Relaxed structures from a DFT study of SiCl4 adsorbed on aminated monoclinic HfO2(001), with 3.8 bridging NH2 and 3.8 bridging OH per nm²

They can include metastable forms and reference structures, such as a clean host or a free molecule. Learned potentials proposed many of the starting structures, and made any amorphous part.

A slab (Cl4H24Hf32N8O64Si), relaxed in r2SCAN+rVV10 with the first 40 atoms held:
133
Lattice="10.179 0 0 0 10.3684 0 0 0 33" pbc="T T F"
H 4.284 1.05 5.001
H 9.373 1.047 5
H 4.287 6.232 5
H 9.374 6.232 5.001
H 3.098 2.048 5.49
H 8.188 2.046 5.488
H 3.101 7.231 5.486
H 8.187 7.23 5.488
N 3.767 1.36 5.815
N 8.857 1.359 5.814
N 3.769 6.543 5.813
N 8.856 6.543 5.814
O 4.429 3.962 6.258
O 9.518 3.962 6.258
O 4.428 9.146 6.258
O 9.518 9.146 6.258
H 0.518 0.019 6.366
H 5.608 0.019 6.365
H 0.519 5.203 6.365
H 5.607 5.203 6.369
O 1.145 0.739 6.639
O 6.234 0.739 6.64
O 1.146 5.925 6.638
O 6.234 5.923 6.642
Hf 2.993 4.974 7.156
Hf 8.082 4.974 7.157
Hf 2.992 10.159 7.157
Hf 8.082 10.158 7.157
Hf 5.071 2.413 7.383
Hf 10.161 2.412 7.382
Hf 5.071 7.597 7.383
Hf 10.16 7.596 7.383
O 1.775 3.385 7.637
O 6.864 3.384 7.637
O 1.775 8.568 7.637
O 6.864 8.569 7.637
O 3.574 1.24 8.471
O 8.664 1.239 8.471
O 3.574 6.424 8.47
O 8.663 6.423 8.471
O 4.041 3.897 8.775
O 9.13 3.901 8.775
O 4.038 9.08 8.768
O 9.129 9.079 8.766
O 0.78 1.698 9.331
O 5.871 1.692 9.324
O 0.775 6.88 9.339
O 5.875 6.873 9.328
Hf 2.462 2.783 9.659
Hf 7.551 2.78 9.654
Hf 2.465 7.958 9.652
Hf 7.559 7.955 9.655
Hf 4.69 0.225 10.101
Hf 9.789 0.218 10.1
Hf 4.708 5.403 10.112
Hf 9.791 5.403 10.123
O 1.329 4.316 10.362
O 6.42 4.308 10.373
O 1.325 9.489 10.354
O 6.404 9.477 10.352
O 3.122 1.335 11.045
O 8.219 1.331 11.028
O 3.13 6.515 11.052
O 8.206 6.515 11.093
O 3.63 3.844 11.333
O 8.717 3.841 11.326
O 3.618 9.021 11.319
O 8.713 9.009 11.306
O 0.327 0.848 12.011
O 5.429 0.869 11.989
O 0.329 6.032 12.04
O 5.441 6.056 12.015
Hf 7.153 10.147 12.222
Hf 2.071 4.95 12.285
Hf 7.154 4.95 12.293
Hf 2.05 10.126 12.26
Hf 4.285 2.395 12.715
Hf 9.404 2.418 12.704
Hf 4.258 7.566 12.707
Hf 9.361 7.571 12.741
O 0.949 3.419 12.982
O 6.021 3.425 12.984
O 0.87 8.637 13.014
O 5.95 8.681 13.036
O 2.705 1.267 13.6
O 7.824 1.282 13.567
O 2.701 6.462 13.623
O 7.743 6.455 13.755
O 8.247 9.133 13.832
O 3.219 3.953 13.925
O 8.332 3.975 13.898
O 3.169 9.112 13.884
O 4.974 1.764 14.698
O 10.058 1.83 14.738
O 4.957 6.985 14.697
O 9.994 7.03 14.755
Hf 6.785 2.696 14.913
Hf 6.693 8.001 14.908
Hf 1.706 2.744 14.966
Hf 1.656 7.939 14.986
Hf 3.739 0.191 15.218
Hf 8.856 0.199 15.164
Hf 3.742 5.416 15.31
Hf 8.873 5.386 15.323
O 0.534 4.467 15.537
O 5.589 4.323 15.587
O 5.606 9.629 15.696
O 0.527 9.652 15.67
H 1.14 5.191 15.891
H 6.145 4.986 16.032
H 1.151 10.365 15.976
H 6.247 10.355 15.973
O 7.388 1.14 16.081
O 2.323 1.215 16.127
O 2.204 6.381 16.109
N 8.098 3.68 16.447
O 7.193 6.352 16.364
N 8.095 8.938 16.417
H 8.873 3.029 16.536
N 2.961 8.983 16.533
N 2.915 3.815 16.576
H 8.846 8.32 16.715
H 3.575 3.139 16.944
H 3.637 8.308 16.878
H 2.439 9.289 17.348
H 7.649 9.263 17.266
H 7.691 3.709 17.375
H 2.385 4.154 17.372
Cl 4.827 6.444 17.819
Cl 9.419 6.214 17.911
Si 7.088 6.371 18.025
Cl 6.961 4.698 19.238
Cl 7.132 8.005 19.273

A slab (Cl4H24Hf32N8O64Si), relaxed in r2SCAN+rVV10 with the first 40 atoms held:
133
Lattice="10.179 0 0 0 10.3684 0 0 0 33" pbc="T T F"
H 4.284 1.05 5.001
H 9.373 1.047 5
H 4.287 6.232 5
H 9.374 6.232 5.001
H 3.098 2.048 5.49
H 8.188 2.046 5.488
H 3.101 7.231 5.486
H 8.187 7.23 5.488
N 3.767 1.36 5.815
N 8.857 1.359 5.814
N 3.769 6.543 5.813
N 8.856 6.543 5.814
O 4.429 3.962 6.258
O 9.518 3.962 6.258
O 4.428 9.146 6.258
O 9.518 9.146 6.258
H 0.518 0.019 6.366
H 5.608 0.019 6.365
H 0.519 5.203 6.365
H 5.607 5.203 6.369
O 1.145 0.739 6.639
O 6.234 0.739 6.64
O 1.146 5.925 6.638
O 6.234 5.923 6.642
Hf 2.993 4.974 7.156
Hf 8.082 4.974 7.157
Hf 2.992 10.159 7.157
Hf 8.082 10.158 7.157
Hf 5.071 2.413 7.383
Hf 10.161 2.412 7.382
Hf 5.071 7.597 7.383
Hf 10.16 7.596 7.383
O 1.775 3.385 7.637
O 6.864 3.384 7.637
O 1.775 8.568 7.637
O 6.864 8.569 7.637
O 3.574 1.24 8.471
O 8.664 1.239 8.471
O 3.574 6.424 8.47
O 8.663 6.423 8.471
O 4.038 3.898 8.774
O 9.128 3.897 8.774
O 4.038 9.082 8.775
O 9.128 9.081 8.775
O 0.783 1.689 9.327
O 5.871 1.69 9.329
O 0.782 6.873 9.327
O 5.871 6.875 9.329
Hf 2.464 2.776 9.657
Hf 7.554 2.776 9.657
Hf 2.463 7.96 9.657
Hf 7.553 7.96 9.657
Hf 4.698 0.223 10.111
Hf 9.788 0.223 10.111
Hf 4.697 5.407 10.11
Hf 9.787 5.407 10.11
O 1.319 4.298 10.371
O 6.41 4.3 10.368
O 1.319 9.482 10.371
O 6.41 9.485 10.368
O 3.128 1.333 11.047
O 8.217 1.333 11.047
O 3.127 6.517 11.047
O 8.217 6.517 11.046
O 3.624 3.839 11.331
O 8.714 3.839 11.33
O 3.625 9.024 11.333
O 8.715 9.024 11.332
O 0.341 0.871 12.015
O 5.428 0.868 12.017
O 0.341 6.055 12.014
O 5.428 6.052 12.015
Hf 2.056 4.949 12.269
Hf 7.146 4.949 12.268
Hf 2.058 10.134 12.27
Hf 7.146 10.133 12.27
Hf 4.287 2.403 12.721
Hf 9.376 2.402 12.722
Hf 4.288 7.586 12.722
Hf 9.379 7.587 12.722
O 0.89 3.469 13.036
O 5.982 3.466 13.032
O 5.987 8.644 13.027
O 0.894 8.653 13.036
O 2.709 1.279 13.612
O 7.798 1.277 13.611
O 2.709 6.463 13.613
O 7.801 6.462 13.611
O 3.187 3.94 13.9
O 8.277 3.941 13.898
O 3.19 9.126 13.906
O 8.279 9.124 13.904
O 4.958 1.823 14.756
O 10.047 1.819 14.756
O 4.964 7 14.753
O 10.055 7.001 14.753
Hf 1.677 2.759 14.987
Hf 6.768 2.759 14.985
Hf 1.68 7.944 14.988
Hf 6.771 7.939 14.984
Hf 3.75 0.219 15.231
Hf 8.838 0.213 15.23
Hf 3.752 5.397 15.226
Hf 8.844 5.397 15.224
O 0.528 4.454 15.694
O 5.618 4.455 15.687
O 0.521 9.634 15.695
O 5.615 9.633 15.666
H 1.15 5.171 15.99
H 6.24 5.17 15.987
H 6.23 10.35 15.976
H 1.143 10.357 15.984
O 2.3 1.221 16.136
O 7.396 1.225 16.137
O 2.321 6.412 16.141
O 7.41 6.407 16.14
N 2.986 3.818 16.555
N 8.081 3.819 16.55
N 2.985 9.011 16.565
N 8.063 9.011 16.565
H 3.655 3.125 16.873
H 8.748 3.127 16.869
H 3.643 8.312 16.888
H 8.722 8.317 16.898
H 2.471 4.118 17.375
H 7.57 4.127 17.369
H 2.452 9.306 17.375
H 7.535 9.322 17.372
Cl 4.832 0.696 18.571
Cl 5.591 3.85 19.193
Cl 7.914 1.507 19.517
Si 5.952 1.931 19.726
Cl 5.415 1.667 21.659
